Relaxed surfaces of AuOF (C2/c)

Miller indices refer to the conventional cell with roughly a = 10.4 Å, b = 4.8 Å, c = 6.8 Å, beta = 97.5°. A slab's termination, or an adsorbate's site, needn't be the most stable one. Unless it was free, the lattice is the bulk crystal's, which may come from another functional.

A (100) slab (8 Au, 8 F and 8 O atoms), relaxed in r2SCAN+rVV10:
24
Lattice="4.8569 0 0 0 6.8232 0 0 0 23.399" pbc="T T F"
F 1.154 2.35 7.181
F 3.703 5.761 7.181
Au 2.456 1.658 8.413
O 3.469 3.384 8.372
Au 2.401 5.07 8.413
O 1.388 6.795 8.372
O 3.813 1.232 9.835
Au 4.817 2.965 9.803
O 1.043 4.644 9.835
Au 0.04 6.377 9.803
F 1.256 2.281 11.061
F 3.601 5.693 11.061
F 3.601 3.068 12.338
F 1.256 6.48 12.338
O 3.813 0.706 13.564
Au 0.04 2.384 13.596
O 1.043 4.117 13.564
Au 4.817 5.796 13.596
Au 2.456 0.28 14.986
O 1.388 1.966 15.027
Au 2.401 3.691 14.986
O 3.469 5.377 15.027
F 3.703 3 16.218
F 1.154 6.411 16.218

A (100) slab (12 Au, 12 F and 12 O atoms), relaxed in r2SCAN+rVV10 with the first 16 atoms held:
36
Lattice="4.8569 0 0 0 6.8232 0 0 0 28.6396" pbc="T T F"
F 1.247 2.283 11.048
F 3.61 5.695 11.048
F 3.61 3.066 12.351
F 1.247 6.478 12.351
O 3.811 0.706 13.584
Au 0.039 2.385 13.618
O 1.046 4.118 13.584
Au 4.817 5.796 13.618
Au 2.468 0.29 15.021
Au 2.389 3.701 15.021
O 1.383 1.969 15.055
O 3.474 5.38 15.055
F 3.675 3.02 16.289
F 1.181 6.432 16.289
F 3.675 0.391 17.591
F 1.181 3.803 17.591
F 1.154 2.357 7.166
F 3.703 5.768 7.166
Au 2.456 1.665 8.399
O 3.468 3.391 8.357
Au 2.401 5.077 8.399
O 1.389 6.802 8.357
O 3.813 1.239 9.822
Au 4.813 2.974 9.791
O 1.044 4.651 9.822
Au 0.043 6.385 9.791
O 1.384 1.436 18.818
Au 2.472 3.113 18.849
O 3.473 4.847 18.818
Au 2.385 6.524 18.849
Au 0.027 1.009 20.241
Au 4.829 4.421 20.241
O 3.817 2.696 20.282
O 1.04 6.107 20.282
F 3.582 0.318 21.473
F 1.274 3.73 21.473
